Relaxed structures from a DFT study of these cases:
- MoCl5 adsorbed on a full inhibitor layer of butyltrihydroxysilane (bound by Si(nBu)(OH)3 + H* → SiC4H11O2* + H2O; 2.8 per nm²) on amorphous SiO2 with 4.1 OH per nm²
- the reaction [C4H10O2Si]H* + MoCl5 → [C4H10O2Si]MoCl4* + HCl at a full inhibitor layer of butyltrihydroxysilane (bound by Si(nBu)(OH)3 + H* → SiC4H11O2* + H2O; 2.8 per nm²) on amorphous SiO2 with 4.1 OH per nm²
- the reaction O-H* + MoCl5 → O-MoCl4* + HCl at a full inhibitor layer of butyltrihydroxysilane (bound by Si(nBu)(OH)3 + H* → SiC4H11O2* + H2O; 2.8 per nm²) on amorphous SiO2 with 4.1 OH per nm²
- MoCl5 adsorbed on a full inhibitor layer of butyltrihydroxysilane (bound by Si(nBu)(OH)3 + H* → SiC4H11O2* + H2O; 2.8 per nm²), less one molecule per cell, on amorphous SiO2 with 4.1 OH per nm²
- the reaction [C4H10O2Si]H* + MoCl5 → [C4H10O2Si]MoCl4* + HCl at a full inhibitor layer of butyltrihydroxysilane (bound by Si(nBu)(OH)3 + H* → SiC4H11O2* + H2O; 2.8 per nm²), less one molecule per cell, on amorphous SiO2 with 4.1 OH per nm²
- the reaction O-H* + MoCl5 → O-MoCl4* + HCl at a full inhibitor layer of butyltrihydroxysilane (bound by Si(nBu)(OH)3 + H* → SiC4H11O2* + H2O; 2.8 per nm²), less one molecule per cell, on amorphous SiO2 with 4.1 OH per nm²

They can include metastable forms and reference structures, such as a clean host or a free molecule. Learned potentials proposed many of the starting structures, and made any amorphous part.

A slab (C16Cl4H51MoO68Si33, net moment 1 μB), relaxed in r2SCAN+rVV10 with the first 34 atoms held:
173
Lattice="12.0481 0 0 -0.1842 12.0409 0 0 0 30" pbc="T T F"
H 6.495 8.504 6
H 1.397 2.37 6.221
H 5.891 4.253 6.189
H 11.44 11.547 6.236
O 0.269 11.591 6.618
O 0.771 2.226 6.933
O 8.161 3.645 7.092
H 10.633 4.226 7.212
Si 6.606 3.958 7.436
Si 6.571 8.685 7.449
Si 0.771 0.764 7.654
O 7.192 10.182 7.744
H 2.94 4.14 7.884
Si 9.444 3.98 8.027
O 5.941 2.668 8.148
O 7.549 7.546 8.092
O 5.076 8.57 8.086
O 2.237 0.405 8.21
O 6.488 5.182 8.481
O 9.145 0.083 8.704
O 11.695 0.874 8.784
O 9.067 5.368 8.81
O 3.884 10.753 8.875
O 9.703 2.679 8.951
Si 7.654 6.183 8.968
Si 7.948 10.878 9.001
Si 3.326 0.06 9.346
Si 10.2 1.178 9.301
Si 4.285 9.267 9.312
O 8.806 9.659 9.647
O 2.968 8.441 9.835
O 6.863 11.426 10.101
O 5.329 9.28 10.562
O 2.308 11.819 10.685
Si 3.008 4.308 9.335
O 3.032 5.904 9.486
O 4.481 1.159 9.659
Si 5.363 2.516 9.67
O 4.373 3.74 9.99
O 1.78 3.646 10.156
O 7.323 6.466 10.522
Si 2.841 7.031 10.595
O 6.539 2.644 10.806
O 10.319 1.07 10.9
Si 9.207 9.495 11.21
O 1.397 6.808 11.299
O 10.691 10.044 11.42
O 11.737 3.227 11.566
O 4.126 7.043 11.618
Si 1.305 3.33 11.68
O 9.026 7.988 11.737
Si 7.094 11.486 11.705
Si 10.475 2.303 11.936
O 9.062 3.158 11.854
Si 4.979 8.418 11.925
O 7.941 0.862 12.043
Si 7.595 2.43 12.02
Si 7.694 7.089 11.96
Si 2.012 0.33 12.129
O 8.173 10.363 12.104
O 2.028 1.959 12.171
O 0.298 11.912 12.304
O 6.412 7.945 12.521
O 1.65 4.601 12.654
Si 11.458 10.639 12.711
O 5.847 11.317 12.716
Si 1.109 6.137 12.76
O 3.989 9.265 12.869
O 8.061 5.955 13.028
O 0.383 9.43 13.152
O 2.731 11.626 13.247
O 11.636 6.17 13.343
O 10.709 1.778 13.429
H 4.747 5.944 13.361
O 7.122 2.767 13.537
H 9.339 3.788 13.702
O 1.874 7.191 13.758
O 10.371 11.181 13.801
Si 3.347 10.301 13.947
O 5.025 5.354 14.066
Si 1.102 8.547 14.307
H 7.947 10.322 14.403
Si 5.925 11.3 14.374
Si 10.299 0.617 14.482
Si 8.536 5.664 14.55
O 9.326 4.231 14.561
O 8.734 0.912 14.783
O 6.177 0.769 14.919
Si 7.388 1.822 14.858
Si 11.286 6.572 14.92
O 2.266 9.511 14.869
O 7.115 10.339 14.888
O 4.532 10.734 14.933
O 9.68 6.701 15.062
O -0.114 8.042 15.242
O 1.25 1.904 15.25
H 1.69 2.751 15.459
O 7.273 5.679 15.531
Si 5.633 5.88 15.48
H 4.341 7.982 15.461
H 6.058 8.277 15.458
O 11.115 0.669 15.843
H 2.766 6.818 15.796
O -0.073 5.507 15.912
C 5.284 7.647 15.906
O 7.382 2.689 16.209
H 9.852 3.741 16.199
O 2.211 4.25 16.198
H 3.179 4.343 16.297
H 1.618 11.211 16.439
Si 0.482 1.21 16.51
O 4.948 4.83 16.545
H 3.839 0.755 16.597
O 2.202 6.85 16.574
Si 1.321 5.483 16.817
O 9.765 3.422 17.118
C 1.208 11.823 17.248
H 7.551 11.916 17.317
H 3.038 2.101 17.383
C 5.235 7.871 17.424
H 4.074 9.676 17.355
Si 8.301 2.855 17.533
H 5.128 4.949 17.488
H 5.801 9.95 17.505
H 9.289 12.002 17.547
C 3.529 1.141 17.575
H 11.342 2.747 17.601
O 0.115 2.239 17.715
H 0.482 11.187 17.768
H 4.445 7.247 17.852
H 6.176 7.531 17.878
C 4.979 9.311 17.852
H 5.402 2.138 17.983
C 8.515 0.033 18.07
C 2.523 0.184 18.208
C 4.76 1.379 18.437
O 7.531 4.104 18.396
H 11.382 6.945 18.401
H 5.345 0.461 18.545
H 1.569 8.13 18.452
H 2.858 11.324 18.55
C 0.864 5.407 18.597
H 8.367 10.002 18.61
C 8.374 1.43 18.689
H 0.246 4.517 18.739
H 2.095 0.655 19.099
C 0.126 6.659 19.107
H 11.529 9.35 19.131
C 8.238 10.965 19.118
H 1.77 5.237 19.191
H 7.468 1.467 19.306
H 9.21 1.631 19.368
H 4.487 1.726 19.438
C 1.029 7.861 19.364
C 4.823 9.412 19.364
H 7.228 10.954 19.542
H 3.95 8.845 19.698
H 4.697 10.444 19.696
Cl 5.134 5.265 19.829
H 10.269 11.236 19.84
H 5.696 8.999 19.876
C 0.238 9.06 19.865
Mo 7.424 4.789 20.043
H 11.656 6.409 20.038
H 0.88 9.926 20.043
H 1.789 7.578 20.101
C 9.261 11.1 20.239
Cl 7.837 6.993 20.29
Cl 9.649 4.362 20.514
H 11.764 8.831 20.798
H 9.272 10.21 20.87
H 9.042 11.953 20.884
Cl 6.876 3.487 21.801

A slab (C12Cl5H42MoO66Si32, net moment 1 μB), relaxed in r2SCAN+rVV10 with the first 34 atoms held:
158
Lattice="12.0481 0 0 -0.1842 12.0409 0 0 0 27.5" pbc="T T F"
H 6.495 8.504 6
H 1.397 2.37 6.221
H 5.891 4.253 6.189
H 11.44 11.547 6.235
O 0.269 11.591 6.618
O 0.771 2.226 6.933
O 8.161 3.645 7.092
H 10.633 4.226 7.212
Si 6.606 3.958 7.436
Si 6.571 8.685 7.449
Si 0.771 0.764 7.654
O 7.192 10.182 7.743
H 2.94 4.14 7.884
Si 9.444 3.98 8.027
O 5.941 2.668 8.148
O 7.549 7.546 8.092
O 5.076 8.57 8.086
O 2.237 0.405 8.21
O 6.488 5.182 8.481
O 9.145 0.083 8.704
O 11.695 0.874 8.784
O 9.067 5.368 8.81
O 3.884 10.753 8.875
O 9.703 2.679 8.951
Si 7.654 6.183 8.968
Si 7.948 10.878 9
Si 3.326 0.06 9.347
Si 10.2 1.178 9.301
Si 4.285 9.267 9.312
O 8.806 9.659 9.647
O 2.968 8.441 9.835
O 6.863 11.426 10.101
O 5.329 9.28 10.562
O 2.308 11.819 10.685
Si 3.016 4.302 9.334
O 3.011 5.896 9.483
O 4.477 1.163 9.663
Si 5.371 2.516 9.675
O 4.385 3.746 9.989
O 1.8 3.612 10.155
O 7.287 6.478 10.505
Si 2.847 7.029 10.592
O 6.538 2.632 10.825
O 10.34 1.082 10.9
Si 9.198 9.474 11.212
O 1.412 6.803 11.32
O 10.689 9.995 11.461
O 11.737 3.259 11.555
O 4.129 7.043 11.601
Si 1.307 3.313 11.672
O 9.007 7.964 11.723
Si 7.103 11.486 11.708
Si 10.482 2.323 11.929
O 9.065 3.162 11.864
Si 7.655 7.092 11.944
Si 4.977 8.407 11.924
O 7.971 0.855 12.03
Si 7.604 2.419 12.037
Si 2.009 0.296 12.135
O 8.177 10.356 12.107
O 1.985 1.926 12.188
O 0.323 11.813 12.332
O 6.416 7.987 12.52
O 1.689 4.572 12.655
O 5.864 11.344 12.738
Si 1.156 6.11 12.773
Si 11.462 10.564 12.757
O 4.001 9.256 12.887
O 7.959 5.935 12.998
O 0.323 9.318 13.244
O 2.75 11.611 13.25
O 10.773 1.774 13.406
O 11.694 6.143 13.369
O 7.15 2.73 13.562
H 9.246 3.93 13.741
O 1.957 7.134 13.78
O 10.413 11.161 13.857
Si 3.367 10.29 13.96
H 4.135 5.942 14.183
Si 1.156 8.463 14.343
H 7.928 10.241 14.415
Si 5.947 11.306 14.396
Si 10.362 0.628 14.468
O 4.932 5.489 14.472
Si 8.472 5.803 14.529
O 9.222 4.36 14.606
O 8.81 0.897 14.792
O 9.634 6.909 14.847
Si 7.466 1.821 14.904
Si 11.208 6.557 14.901
O 2.277 9.495 14.88
O 7.097 10.291 14.898
O 4.533 10.766 14.949
O 6.254 0.756 14.98
O 1.567 1.632 15.162
H 2.477 1.904 15.309
O 0.048 7.864 15.362
O 7.28 5.984 15.57
O 11.275 0.752 15.782
Si 5.665 6.03 15.83
H 5.741 8.445 15.772
H 4.087 7.888 15.897
O 11.448 5.36 15.962
O 7.511 2.692 16.234
C 5.098 7.727 16.294
Si 0.682 1.093 16.418
H 0.259 5.332 16.42
H 10.216 3.902 16.492
H 1.978 11.244 16.67
H 11.695 10.223 16.806
O 10.028 3.159 17.095
O 5.504 4.969 17.077
H 7.641 12.017 17.248
Cl 2.171 5.128 17.261
C 1.195 11.669 17.307
H 11.449 2.678 17.433
H 4.604 4.81 17.386
H 9.554 0.09 17.478
O 0.375 2.366 17.484
H 7.735 9.518 17.495
Si 8.447 2.952 17.564
H 1.615 8.96 17.641
H 3.831 9.755 17.614
H 9.474 9.589 17.744
H 5.536 10.13 17.674
C 0.195 10.57 17.69
C 5.097 8.028 17.798
Cl 3.345 2.242 17.868
C 8.599 0.119 18.012
H 7.041 4.61 17.974
H 11.411 7.889 18.005
C 4.767 9.483 18.113
H 6.07 7.776 18.235
H 1.711 12.006 18.211
O 7.927 4.315 18.256
H 4.367 7.379 18.298
C 8.509 9.646 18.255
C 0.896 9.387 18.351
H 11.488 10.975 18.375
C 8.415 1.483 18.686
C -0.055 8.301 18.832
Mo 1.657 3.428 18.92
H 8.451 8.802 18.945
C 8.353 10.98 18.975
H 7.454 1.506 19.215
H 1.49 9.759 19.194
Cl 11.801 4.556 19.348
H 0.496 7.478 19.292
H 9.178 1.629 19.462
H 7.399 11.008 19.512
H 11.289 8.689 19.572
C 4.655 9.743 19.607
H 9.134 11.091 19.737
H 4.434 10.792 19.82
H 3.859 9.138 20.05
H 5.584 9.486 20.121
Cl 1.245 1.689 20.344
Cl 2.945 4.501 20.42

A slab (C12Cl5H42MoO66Si32, net moment 1 μB), relaxed in r2SCAN+rVV10 with the first 34 atoms held:
158
Lattice="12.0481 0 0 -0.1842 12.0409 0 0 0 27.5" pbc="T T F"
H 6.495 8.504 6
H 1.397 2.37 6.221
H 5.891 4.253 6.189
H 11.44 11.547 6.235
O 0.269 11.591 6.618
O 0.771 2.226 6.933
O 8.161 3.645 7.092
H 10.633 4.226 7.212
Si 6.606 3.958 7.436
Si 6.571 8.685 7.449
Si 0.771 0.764 7.654
O 7.192 10.182 7.743
H 2.94 4.14 7.884
Si 9.444 3.98 8.027
O 5.941 2.668 8.148
O 7.549 7.546 8.092
O 5.076 8.57 8.086
O 2.237 0.405 8.21
O 6.488 5.182 8.481
O 9.145 0.083 8.704
O 11.695 0.874 8.784
O 9.067 5.368 8.81
O 3.884 10.753 8.875
O 9.703 2.679 8.951
Si 7.654 6.183 8.968
Si 7.948 10.878 9
Si 3.326 0.06 9.347
Si 10.2 1.178 9.301
Si 4.285 9.267 9.312
O 8.806 9.659 9.647
O 2.968 8.441 9.835
O 6.863 11.426 10.101
O 5.329 9.28 10.562
O 2.308 11.819 10.685
Si 3.011 4.303 9.33
O 3.005 5.898 9.46
O 4.475 1.165 9.664
Si 5.368 2.518 9.681
O 4.378 3.747 9.987
O 1.793 3.623 10.162
O 7.297 6.468 10.511
Si 2.868 7.022 10.581
O 10.32 1.072 10.902
O 6.503 2.634 10.869
Si 9.225 9.475 11.203
O 1.44 6.784 11.321
O 10.722 9.985 11.445
O 11.721 3.236 11.556
O 4.164 7.023 11.562
Si 1.288 3.303 11.667
O 9.026 7.965 11.708
Si 7.104 11.456 11.707
O 9.037 3.152 11.802
Si 10.445 2.325 11.929
Si 7.655 7.121 11.935
Si 4.975 8.399 11.92
Si 2.023 0.29 12.142
O 7.907 0.843 12.08
Si 7.602 2.418 12.054
O 8.229 10.377 12.102
O 1.979 1.924 12.196
O 0.336 11.81 12.343
O 6.441 8.052 12.486
O 1.647 4.548 12.683
Si 11.487 10.547 12.749
O 5.867 11.219 12.718
Si 1.153 6.104 12.768
O 3.94 9.229 12.844
O 7.922 6.005 13.047
O 0.347 9.298 13.229
O 11.679 6.188 13.33
O 2.758 11.6 13.259
O 10.717 1.765 13.409
O 7.252 2.729 13.631
O 1.955 7.11 13.796
Si 3.359 10.259 13.948
O 10.45 11.132 13.867
Si 1.161 8.453 14.347
H 8.304 3.971 14.445
Si 5.956 11.195 14.371
Si 10.368 0.594 14.468
O 4.744 6.534 14.488
H 3.791 6.678 14.452
H 7.955 10.167 14.462
Si 8.324 6.11 14.619
O 8.81 0.785 14.82
O 9.64 7.049 14.809
O 6.234 0.671 14.896
Si 7.465 1.694 14.922
Si 11.181 6.595 14.856
O 2.279 9.475 14.891
O 7.107 10.21 14.915
O 4.55 10.66 14.939
H 1.707 2.635 14.963
O 8.789 4.608 14.996
O 1.677 1.703 15.196
O 0.055 7.858 15.367
O 7.138 6.717 15.502
O 11.284 0.776 15.774
O 11.364 5.348 15.87
Si 5.561 6.571 15.899
O 7.465 2.526 16.273
H 0.171 5.306 16.335
Si 0.692 1.184 16.381
H 10.07 3.939 16.49
H 5.45 8.874 16.6
H 2.04 11.38 16.602
O 5.522 5.116 16.681
H 11.81 10.274 16.794
H 4.654 4.771 16.919
H 3.941 8.065 16.938
Cl 2.144 5.199 17.041
C 5.03 7.947 17.007
O 9.95 3.184 17.098
C 1.257 11.784 17.253
O 0.358 2.477 17.411
H 11.422 2.745 17.393
H 7.606 12.029 17.417
H 9.525 0.174 17.514
Si 8.377 2.947 17.58
H 6.948 4.639 17.714
H 1.79 9.126 17.68
H 7.768 9.556 17.683
H 9.52 9.687 17.74
C 0.295 10.664 17.668
Cl 3.356 2.409 17.896
H 11.625 7.96 18.009
H 1.969 0.105 18.139
C 8.612 0.172 18.119
O 7.753 4.318 18.162
H 11.572 11.062 18.339
C 1.034 9.527 18.366
C 8.616 9.712 18.354
H 6.516 7.581 18.542
C 5.441 7.781 18.473
C 8.419 1.542 18.783
Mo 1.64 3.615 18.825
C 0.121 8.407 18.843
H 4.944 6.902 18.9
H 5.581 9.886 18.863
H 8.663 8.865 19.042
C 8.493 11.04 19.09
Cl 11.768 4.752 19.176
H 1.589 9.939 19.217
H 0.695 7.615 19.329
C 5.104 9.007 19.312
H 4.025 9.189 19.256
H 7.483 1.551 19.352
H 9.215 1.726 19.514
H 11.433 8.776 19.561
H 7.596 11.039 19.719
H 9.341 11.177 19.771
Cl 1.215 1.955 20.329
Cl 2.867 4.819 20.275
H 6.615 8.717 20.838
C 5.535 8.867 20.764
H 5.052 8.007 21.235
H 5.281 9.753 21.348

A slab (C12Cl5H42MoO66Si32, net moment 1 μB), relaxed in r2SCAN+rVV10 with the first 34 atoms held:
158
Lattice="12.0481 0 0 -0.1842 12.0409 0 0 0 27.5" pbc="T T F"
H 6.495 8.504 6
H 1.397 2.37 6.221
H 5.891 4.253 6.189
H 11.44 11.547 6.235
O 0.269 11.591 6.618
O 0.771 2.226 6.933
O 8.161 3.645 7.092
H 10.633 4.226 7.212
Si 6.606 3.958 7.436
Si 6.571 8.685 7.449
Si 0.771 0.764 7.654
O 7.192 10.182 7.743
H 2.94 4.14 7.884
Si 9.444 3.98 8.027
O 5.941 2.668 8.148
O 7.549 7.546 8.092
O 5.076 8.57 8.086
O 2.237 0.405 8.21
O 6.488 5.182 8.481
O 9.145 0.083 8.704
O 11.695 0.874 8.784
O 9.067 5.368 8.81
O 3.884 10.753 8.875
O 9.703 2.679 8.951
Si 7.654 6.183 8.968
Si 7.948 10.878 9
Si 3.326 0.06 9.347
Si 10.2 1.178 9.301
Si 4.285 9.267 9.312
O 8.806 9.659 9.647
O 2.968 8.441 9.835
O 6.863 11.426 10.101
O 5.329 9.28 10.562
O 2.308 11.819 10.685
Si 3.015 4.3 9.334
O 3.004 5.895 9.481
O 4.478 1.164 9.664
Si 5.372 2.516 9.676
O 4.386 3.747 9.99
O 1.801 3.607 10.157
O 7.289 6.477 10.507
Si 2.85 7.028 10.59
O 6.539 2.634 10.826
O 10.34 1.082 10.901
Si 9.2 9.472 11.211
O 1.416 6.807 11.322
O 10.693 9.994 11.453
O 11.74 3.252 11.565
O 4.136 7.038 11.593
Si 1.311 3.311 11.676
O 9.009 7.962 11.724
Si 7.103 11.484 11.708
Si 10.483 2.318 11.937
O 9.067 3.158 11.871
Si 7.655 7.091 11.946
Si 4.977 8.403 11.923
O 7.968 0.854 12.031
Si 7.604 2.419 12.038
Si 2.014 0.295 12.137
O 8.18 10.357 12.106
O 1.991 1.926 12.197
O 0.326 11.816 12.332
O 6.418 7.99 12.519
O 1.689 4.573 12.656
Si 11.468 10.561 12.748
O 5.863 11.338 12.736
Si 1.158 6.112 12.773
O 3.998 9.245 12.889
O 7.95 5.934 13.004
O 0.338 9.318 13.226
O 2.765 11.606 13.239
O 10.773 1.767 13.415
O 11.693 6.149 13.361
O 7.15 2.73 13.565
H 9.237 3.929 13.758
O 1.957 7.133 13.782
O 10.414 11.151 13.851
Si 3.369 10.286 13.959
H 4.098 5.862 14.287
Si 1.158 8.466 14.337
H 7.937 10.251 14.422
Si 5.948 11.302 14.394
Si 10.355 0.614 14.469
O 4.946 5.48 14.529
Si 8.467 5.811 14.535
O 9.216 4.366 14.619
O 8.8 0.882 14.784
O 9.63 6.92 14.838
Si 7.463 1.815 14.904
Si 11.204 6.569 14.89
O 2.276 9.498 14.881
O 7.1 10.291 14.897
O 4.537 10.758 14.948
O 6.246 0.755 14.976
O 1.608 1.378 15.187
H 2.526 1.619 15.337
O 0.036 7.882 15.348
O 7.285 6.003 15.586
O 11.244 0.725 15.8
H 4.113 7.911 15.83
Si 5.676 6.047 15.878
H 5.771 8.462 15.853
O 11.442 5.378 15.958
O 7.52 2.682 16.238
C 5.083 7.746 16.316
H 0.276 5.322 16.369
Si 0.659 0.996 16.452
H 10.218 3.882 16.48
H 1.37 10.821 16.781
Cl 2.242 5.065 17.032
O 10.048 3.142 17.092
O 5.551 5.014 17.155
H 7.481 12.008 17.304
H 9.412 0.001 17.403
O 0.428 2.349 17.437
H 11.51 2.671 17.409
H 4.665 4.876 17.508
H 3.685 9.771 17.507
C 0.996 11.589 17.467
Si 8.468 2.928 17.565
H 7.567 9.473 17.566
Cl 3.426 2.181 17.731
H 5.378 10.157 17.694
H 11.126 10.628 17.688
C 4.943 8.053 17.813
H 9.311 9.482 17.765
C 8.501 0.076 18.006
H 7.075 4.597 17.998
H 0 8.226 18.037
H 1.651 8.845 17.994
C 4.581 9.511 18.083
H 1.848 11.865 18.098
O 7.957 4.285 18.275
H 4.172 7.406 18.251
H 5.872 7.808 18.339
C 8.365 9.595 18.302
C -0.14 11.032 18.338
C 0.792 8.668 18.647
C 8.432 1.451 18.682
Mo 1.795 3.449 18.776
H 11.447 11.848 18.905
H 8.295 8.774 19.018
C 8.276 10.952 18.991
H 7.511 1.524 19.273
Cl 11.971 4.608 19.267
C 0.312 9.949 19.319
H 9.25 1.556 19.408
H 1.096 7.924 19.388
C 4.355 9.795 19.561
H 7.351 11.012 19.575
H 4.103 10.844 19.737
H 9.098 11.06 19.71
H 3.538 9.184 19.954
H 11.522 9.713 19.983
H 1.106 10.359 19.955
Cl 3.186 4.578 20.146
H 5.249 9.564 20.146
Cl 1.445 1.794 20.311

A slab (C12H42O66Si32), relaxed in r2SCAN+rVV10 with the first 34 atoms held:
152
Lattice="12.0481 0 0 -0.1842 12.0409 0 0 0 30" pbc="T T F"
H 6.495 8.504 6
H 1.397 2.37 6.221
H 5.891 4.253 6.189
H 11.44 11.547 6.235
O 0.269 11.591 6.618
O 0.771 2.226 6.933
O 8.161 3.645 7.092
H 10.633 4.226 7.212
Si 6.606 3.958 7.436
Si 6.571 8.685 7.449
Si 0.771 0.764 7.654
O 7.192 10.182 7.744
H 2.94 4.14 7.884
Si 9.444 3.98 8.027
O 5.941 2.668 8.148
O 7.549 7.546 8.092
O 5.076 8.57 8.086
O 2.237 0.405 8.21
O 6.488 5.182 8.481
O 9.145 0.083 8.704
O 11.695 0.874 8.784
O 9.067 5.368 8.81
O 3.884 10.753 8.875
O 9.703 2.679 8.951
Si 7.654 6.183 8.968
Si 7.948 10.878 9.001
Si 3.326 0.06 9.346
Si 10.2 1.178 9.301
Si 4.285 9.267 9.312
O 8.806 9.659 9.647
O 2.968 8.441 9.835
O 6.863 11.426 10.101
O 5.329 9.28 10.562
O 2.308 11.819 10.685
Si 3.026 4.298 9.333
O 3.011 5.891 9.494
O 4.471 1.167 9.663
Si 5.372 2.514 9.672
O 4.398 3.753 9.988
O 1.825 3.576 10.151
O 7.296 6.474 10.509
Si 2.838 7.03 10.597
O 6.542 2.621 10.808
O 10.338 1.083 10.898
Si 9.193 9.486 11.216
O 1.402 6.785 11.315
O 11.735 3.27 11.516
O 10.67 10.029 11.492
O 4.123 7.046 11.615
Si 1.304 3.309 11.662
O 9.015 7.973 11.717
Si 7.094 11.49 11.709
O 9.054 3.166 11.84
Si 10.476 2.34 11.907
Si 7.679 7.084 11.948
Si 4.983 8.415 11.926
O 7.964 0.856 12.046
Si 7.595 2.422 12.03
Si 2 0.279 12.138
O 8.156 10.351 12.106
O 1.948 1.918 12.241
O 0.317 11.807 12.354
O 6.415 7.955 12.52
O 1.7 4.56 12.648
O 5.846 11.339 12.724
Si 1.159 6.105 12.782
Si 11.415 10.595 12.809
O 4 9.262 12.88
O 8.046 5.936 12.989
O 0.239 9.339 13.329
O 2.739 11.614 13.267
O 10.778 1.822 13.386
O 11.714 6.07 13.412
O 7.107 2.762 13.534
H 4.593 5.977 13.478
H 9.298 3.863 13.695
O 1.935 7.169 13.752
O 10.361 11.241 13.877
Si 3.361 10.281 13.971
O 5.074 5.403 14.08
Si 1.121 8.462 14.375
H 7.969 10.322 14.432
Si 5.946 11.311 14.385
Si 10.349 0.717 14.492
Si 8.523 5.717 14.525
O 9.241 4.255 14.574
O 8.803 1.03 14.826
O 6.242 0.77 14.939
Si 7.416 1.88 14.898
H 1.468 2.732 14.898
O 2.262 9.494 14.876
O 7.118 10.322 14.883
O 4.543 10.75 14.945
Si 11.269 6.454 14.971
O 9.682 6.785 14.951
O 0.053 7.81 15.399
O 7.276 5.84 15.511
Si 5.63 5.917 15.527
H 5.748 8.321 15.481
O 0.966 2.913 15.697
O 11.306 0.865 15.752
H 0.105 4.507 15.841
H 4.111 7.816 15.881
O 11.577 5.276 16.017
C 5.168 7.608 16.077
H 2.311 0.073 16.151
O 7.29 2.772 16.213
H 5.092 3.925 16.387
Si 0.437 1.626 16.614
O 5.114 4.847 16.664
H 9.865 4.133 16.803
H 0.219 10.685 16.865
C 1.712 0.36 17.023
H 7.771 11.973 17.231
O 9.595 3.445 17.425
H 2.465 9.793 17.414
H 9.587 0.501 17.514
H 8.451 9.554 17.485
H 6.241 9.83 17.543
C 5.471 7.824 17.571
H 4.498 9.74 17.578
C 0.839 11.166 17.631
H 2.413 0.793 17.746
Si 8.024 3.038 17.681
H 10.12 10.083 17.681
H 6.464 7.43 17.82
H 11.043 2.704 17.932
H 6.434 4.588 17.946
C 8.647 0.258 18.017
O 11.898 2.227 17.981
C 5.402 9.288 17.992
H 0.459 8.437 18.082
H 4.759 7.24 18.165
C 9.19 9.884 18.22
C 1.799 10.137 18.21
O 7.21 4.229 18.407
H 0.145 11.487 18.417
C 8.087 1.506 18.711
C 1.075 8.948 18.826
H 9.377 9.052 18.902
H 2.437 10.619 18.96
C 8.712 11.128 18.96
H 7.084 1.303 19.103
H 1.777 8.219 19.234
C 5.413 9.453 19.505
H 7.795 10.905 19.512
H 8.7 1.747 19.589
H 0.416 9.268 19.637
H 9.456 11.426 19.707
H 5.388 10.504 19.797
H 6.306 9.003 19.945
H 4.544 8.963 19.953
